Relaxed surfaces of Ba3IrO6 (R-3c)

Miller indices refer to the conventional cell with roughly a = 10.1 Å, c = 12.3 Å. A slab's termination, or an adsorbate's site, needn't be the most stable one. Unless it was free, the lattice is the bulk crystal's, which may come from another functional.

A (01-12) slab (18 Ba, 6 Ir and 36 O atoms), relaxed in r2SCAN:
60
Lattice="7.0874 0 0 0 9.8819 0 0 0 31.0321" pbc="T T F"
Ba 1.72 3.274 8.164
O 0.755 5.785 8.759
O 4.151 8.902 8.821
O 3.03 1.568 9.455
O 6.806 3.335 9.514
Ba 6.549 8.18 9.646
Ba 3.034 6.73 9.743
O 5.518 5.662 10.328
Ir 3.728 0.004 10.388
Ir 0.243 4.962 10.45
O 1.884 9.142 10.382
O 5.514 0.672 10.503
O 2.088 4.234 10.459
Ba 4.489 3.171 11.101
Ba 0.845 1.62 11.304
O 0.777 6.573 11.395
O 4.297 8.272 11.427
O 3.291 0.918 12.086
O 6.905 4.081 12.118
Ba 5.6 6.496 12.987
Ba 2.095 8.357 12.996
O 0.804 0.907 13.843
O 4.369 4.06 13.828
O 3.375 6.547 14.568
O 6.93 8.282 14.554
Ba 3.266 1.704 14.673
Ba 6.796 3.255 14.731
Ir 0.397 0 15.516
O 5.663 0.686 15.473
O 2.124 4.233 15.468
Ir 3.941 4.941 15.516
O 5.758 5.649 15.564
O 2.219 9.196 15.56
Ba 1.085 6.627 16.302
Ba 4.615 8.178 16.359
O 0.951 1.6 16.478
O 4.507 3.335 16.465
O 3.513 5.822 17.205
O 7.077 8.975 17.189
Ba 5.786 1.525 18.036
Ba 2.281 3.386 18.045
O 0.976 5.801 18.914
O 4.59 8.964 18.946
O 3.584 1.61 19.605
O 0.016 3.309 19.637
Ba 7.036 8.262 19.728
Ba 3.392 6.711 19.931
O 2.367 9.209 20.529
O 5.997 0.74 20.65
Ir 0.551 4.92 20.582
O 5.793 5.648 20.573
Ir 4.153 9.878 20.644
O 2.363 4.22 20.704
Ba 4.847 3.152 21.289
Ba 1.333 1.702 21.386
O 1.076 6.546 21.518
O 4.851 8.314 21.577
O 3.731 0.98 22.211
O 0.039 4.097 22.273
Ba 6.161 6.607 22.868

A (21-34) slab (30 Ba, 10 Ir and 60 O atoms), relaxed in r2SCAN:
100
Lattice="7.0874 0 0 -0.3968 22.2199 0 0 0 28.0029" pbc="T T F"
O 6.67 18.486 8.078
O 0.645 21.114 8.514
Ba 1.013 16.436 8.888
Ba 2.267 12.833 8.998
O 3.226 15.331 9.206
O 2.21 7.837 9.255
O 2.052 18.859 9.288
O 3.314 10.265 9.416
Ba 4.44 17.713 9.44
Ir 0.226 19.545 9.491
Ba 3.012 21.414 9.503
O 4.631 1.811 9.783
O 4.505 6.642 9.805
Ir 3.924 8.463 9.775
O 5.465 20.238 9.808
O 5.659 9.104 9.985
Ba 6.948 0.481 10.235
Ba 5.599 4.408 10.19
O 0.002 12.005 10.153
O 0.818 14.516 10.698
O -0.21 17.978 10.657
Ba 0.957 9.621 10.765
Ba 2.193 6.013 11.078
O 0.792 20.586 11.123
O 2.304 1.25 11.252
O 3.562 3.743 11.487
O 2.325 12.344 11.453
Ir 4.121 1.822 11.639
O 3.455 8.545 11.581
Ba 4.678 11.112 11.627
Ir 0.448 12.921 11.769
Ba 3.274 14.858 11.837
O 4.272 22.19 11.787
O 5.936 2.473 12.011
O 5.707 13.532 12.054
O 4.364 17.313 12.103
O -0.012 5.238 12.392
Ba 5.622 19.826 12.443
Ba -0.285 16.172 12.571
O 0.049 11.324 12.802
O 0.985 7.787 12.937
Ba 1.227 2.924 13.227
Ba 2.068 21.489 13.259
O 0.989 13.878 13.369
O 3.679 1.886 13.541
O 2.129 16.714 13.638
O 2.412 5.591 13.674
Ba 4.822 4.336 13.851
O 3.35 19.184 13.864
Ir 0.595 6.223 14.001
Ir 3.941 17.333 14.001
O 4.531 15.482 14.139
Ba 3.456 8.11 14.152
O 5.866 6.855 14.329
O 5.752 17.952 14.365
O 4.599 10.56 14.462
O -0.195 20.788 14.634
Ba 5.814 13.177 14.744
Ba -0.037 9.522 14.776
O 0.206 4.659 15.066
O 1.141 1.122 15.201
Ba 1.078 18.494 15.432
O 1.202 7.208 15.611
Ba 2.259 14.84 15.56
O 3.517 17.353 15.9
O 2.174 21.134 15.949
O 2.342 9.973 15.992
O 3.609 12.476 16.216
Ba 4.607 19.808 16.165
Ir 0.346 21.745 16.234
Ba 3.6 1.335 16.376
O 4.823 3.901 16.422
Ir 4.157 10.624 16.364
O 5.953 0.102 16.55
O 4.716 8.703 16.516
O 5.974 11.196 16.75
Ba 6.085 6.434 16.925
O 0.002 14.08 16.88
Ba 0.234 2.825 17.238
O 1.004 16.688 17.346
O -0.025 20.15 17.305
O 1.189 0.441 17.85
Ba 2.679 8.038 17.812
Ba 1.33 11.965 17.768
O 2.619 3.342 18.018
Ir 4.354 3.983 18.228
O 3.773 5.804 18.198
O 3.647 10.635 18.22
O 2.416 14.428 18.194
Ba 4.869 13.252 18.5
Ir 0.568 15.121 18.512
O 4.964 2.181 18.587
Ba 3.441 16.953 18.563
O 6.068 4.609 18.748
O 5.829 15.807 18.715
O 4.655 19.335 18.797
Ba 5.614 21.833 19.005
Ba -0.22 18.23 19.115
O 0.149 13.552 19.488
O 1.211 16.18 19.925

A (10-11) slab (24 Ba, 8 Ir and 48 O atoms), relaxed in r2SCAN:
80
Lattice="9.8819 0 0 0 10.1625 0 0 0 30.0552" pbc="T T F"
Ba 4.248 1.685 7.37
O 5.732 9.893 8.044
O 4.656 3.694 8.416
O 8.53 5.406 9.076
Ba 3.272 5.581 9.081
O 3.285 0.437 9.228
Ba 8.041 0.455 9.197
O 1.409 3.628 9.345
O 4.068 8.01 9.349
O 8.706 2.794 9.574
Ir 4.945 9.61 9.761
Ir 9.771 4.406 9.888
O 5.775 1.227 10.223
Ba 6.413 3.837 10.206
O 0.916 6.163 10.257
O 6.543 8.799 10.433
Ba 1.783 8.833 10.451
Ba 3.326 2.077 11.299
Ba 8.273 7.129 11.397
O 9.214 9.66 11.351
O 4.035 4.71 11.465
O 4.167 9.614 11.589
O 9.293 4.376 11.668
Ba 6.532 0.292 12.631
O 1.555 0.466 12.691
O 5.707 2.894 12.708
Ba 1.663 5.49 12.729
O 6.473 5.5 12.678
O 0.921 7.975 12.781
Ir 4.852 4.548 13.235
Ir 9.853 9.625 13.201
O 8.921 1.095 13.666
O 8.264 8.602 13.695
O 3.26 3.579 13.781
O 4.015 6.237 13.786
Ba 8.089 3.659 13.901
Ba 3.231 8.856 13.959
Ba 1.523 1.942 15.03
O 5.578 4.402 15.036
O 0.638 4.509 15.018
Ba 6.463 6.969 15.024
O 0.662 9.529 15.025
O 5.603 9.545 15.029
Ba 8.172 0.055 16.095
Ba 3.148 5.251 16.153
O 8.956 2.674 16.268
O 8.201 5.332 16.273
O 3.323 0.309 16.359
O 3.98 7.816 16.388
Ir 9.792 4.362 16.819
Ir 4.912 9.448 16.853
O 5.862 0.936 17.274
Ba 6.604 3.421 17.325
O 0.766 6.017 17.346
O 1.532 3.41 17.375
O 6.496 8.445 17.363
Ba 1.591 8.619 17.423
O 4.352 4.535 18.386
O 9.108 9.46 18.465
O 8.976 4.201 18.588
Ba 3.332 1.782 18.657
O 4.273 9.413 18.703
Ba 8.267 6.833 18.755
O 1.602 0.111 19.62
Ba 6.724 0.077 19.603
O 5.857 2.748 19.797
Ba 1.472 5.074 19.848
O 0.834 7.684 19.831
Ir 4.83 4.505 20.166
Ir 0.004 9.463 20.293
O 3.765 6.117 20.481
O 9.008 0.901 20.705
O 6.35 5.282 20.71
O 8.226 8.474 20.826
Ba 3.1 8.456 20.857
Ba 8.213 3.329 20.973
O 3.589 3.504 20.978
O 9.596 5.217 21.637
O 0.792 9.18 22.01
Ba 9.189 7.226 22.684

A (11-23) slab (24 Ba, 8 Ir and 48 O atoms, net moment 0.6 μB), relaxed in r2SCAN with the first 31 atoms held:
80
Lattice="7.0874 0 0 -0.1984 15.6683 0 0 0 28.8256" pbc="T T F"
Ba 1.082 2.724 12.799
O 4.351 10.425 12.815
Ba 5.613 13.029 12.799
O 2.216 5.384 12.902
Ba 3.255 7.917 12.884
Ir 0.397 6.058 13.094
Ba 4.626 4.199 13.304
O 5.665 6.732 13.286
O 3.53 1.69 13.373
Ba 6.799 9.392 13.39
Ba 2.069 14.755 13.39
O 3.376 12.556 14.305
O -0.014 4.663 14.391
O 2.122 10.082 14.434
O 0.961 7.259 14.521
Ir 3.941 10.732 14.695
O -0.168 14.205 14.869
O 1.006 1.134 14.999
O 5.759 11.382 14.956
O 4.505 8.908 15.086
O 4.55 4.106 16.017
Ba 5.812 6.71 16.001
Ba 1.082 12.073 16.001
Ba 3.454 1.598 16.087
O 2.216 14.733 16.104
Ir 0.397 15.407 16.296
O 5.864 0.412 16.489
Ba 4.626 13.547 16.506
Ba 6.997 3.072 16.592
Ba 2.268 8.435 16.592
O 3.53 11.039 16.576
O 3.453 9.233 7.946
O 2.209 6.951 8.143
Ir 3.93 7.574 8.617
O 6.743 11.305 8.591
O 5.682 8.111 8.828
O 0.716 13.865 8.811
O 4.365 5.757 8.993
Ba 0.99 9.174 9.098
O 4.47 1.125 9.644
Ba 3.1 14.252 9.631
Ba 5.467 3.675 9.656
O 2.089 11.74 9.819
Ir 0.293 12.402 9.938
Ba 4.525 10.621 9.957
O 5.507 13.139 10.138
Ba 1.988 5.478 10.227
O 3.317 8.001 10.334
Ba 6.601 15.591 10.265
O 3.397 3.25 11.071
O 2.144 0.776 11.169
O 6.901 11.021 11.227
Ir 3.961 1.389 11.486
O 0.792 13.609 11.458
O 6.904 4.815 11.654
O 5.769 2.063 11.785
O 0.815 7.411 11.8
O 4.291 15.24 11.881
O 3.605 6.264 17.527
O 2.247 3.743 17.626
O 0.006 14.026 17.631
O 1.125 0.931 17.841
Ir 4.139 4.422 17.9
O -0.01 7.946 18.015
O 0.993 10.578 18.14
O 5.982 5.036 18.243
O 4.633 2.447 18.383
Ba 5.905 0.136 19.009
Ba 1.3 5.961 19.106
Ba 3.428 10.977 19.236
O 4.645 13.466 19.205
O 2.411 8.45 19.262
Ir 0.564 9.17 19.496
Ba 2.506 2.311 19.572
O 5.821 9.885 19.612
O 3.603 4.674 19.746
Ba 4.862 7.291 19.675
Ba 6.843 12.286 19.671
O 0.144 7.747 20.669
O 1.215 10.418 20.754

A (10-14) slab (24 Ba, 8 Ir and 48 O atoms), relaxed in r2SCAN with the first 30 atoms held:
80
Lattice="9.8819 0 0 0 12.1607 0 0 0 27.6238" pbc="T T F"
Ba 3.382 0.628 11.859
Ir 4.941 3.668 11.859
Ba 6.5 6.708 11.859
Ir 4.941 9.748 11.859
O 5.841 2.04 12.44
O 4.041 8.12 12.44
O 3.342 3.177 12.859
Ba 8.191 3.376 12.872
O 6.54 9.257 12.859
Ba 1.691 9.457 12.872
O 0.7 4.647 13.28
O 9.182 10.728 13.28
O 5.641 4.639 13.398
O 4.241 10.719 13.398
O 1.599 0.029 13.818
Ba 3.25 5.909 13.806
O 8.283 6.109 13.818
Ba 6.632 11.99 13.806
O 8.982 1.166 14.237
O 0.9 7.246 14.237
Ba 1.559 2.578 14.818
Ir 0 5.618 14.818
Ba 8.323 8.658 14.818
Ir 0 11.698 14.818
O 8.982 3.989 15.399
O 0.9 10.07 15.399
O 1.599 5.126 15.818
Ba 6.632 5.326 15.831
O 8.283 11.207 15.818
Ba 3.25 11.406 15.831
O 8.078 2.134 8.299
O 1.804 8.215 8.299
O 0.668 3.001 8.352
O 9.215 9.084 8.353
Ba 8.403 4.641 8.829
Ba 1.479 10.722 8.829
Ir 9.667 1.608 9.22
O 0.818 5.925 9.179
Ir 0.215 7.688 9.219
O 9.063 12.006 9.183
Ba 6.32 1.381 9.866
Ba 3.562 7.462 9.865
O 1.42 0.997 10.01
O 8.463 7.077 10.009
O 4.217 2.695 10.351
O 5.665 8.776 10.351
O 9.277 2.821 10.619
Ba 1.866 3.867 10.588
O 0.605 8.898 10.62
Ba 8.017 9.947 10.589
O 6.526 4.137 10.803
O 3.356 10.218 10.803
O 4.058 5.311 11.256
O 5.823 11.391 11.256
O 5.494 0.547 16.266
O 4.388 6.627 16.265
O 0.686 0.507 16.378
O 9.196 6.588 16.378
Ba 8.102 1.754 16.698
Ba 1.78 7.835 16.698
O 3.19 2.088 16.807
O 6.692 8.168 16.807
O 5.748 3.155 17.272
O 4.134 9.235 17.273
Ir 4.757 1.526 17.825
Ba 3.524 4.655 17.831
Ir 5.125 7.606 17.826
Ba 6.357 10.736 17.831
O 6.068 5.988 18.381
O 3.815 12.069 18.381
Ba 1.445 1.411 18.69
Ba 8.436 7.491 18.689
O 6.337 1.01 18.803
O 3.545 7.09 18.803
O 9.128 2.603 18.885
O 0.754 8.68 18.886
O 4.051 2.532 19.299
O 5.831 8.611 19.299
Ba 6.912 3.331 19.616
Ba 2.97 9.408 19.618
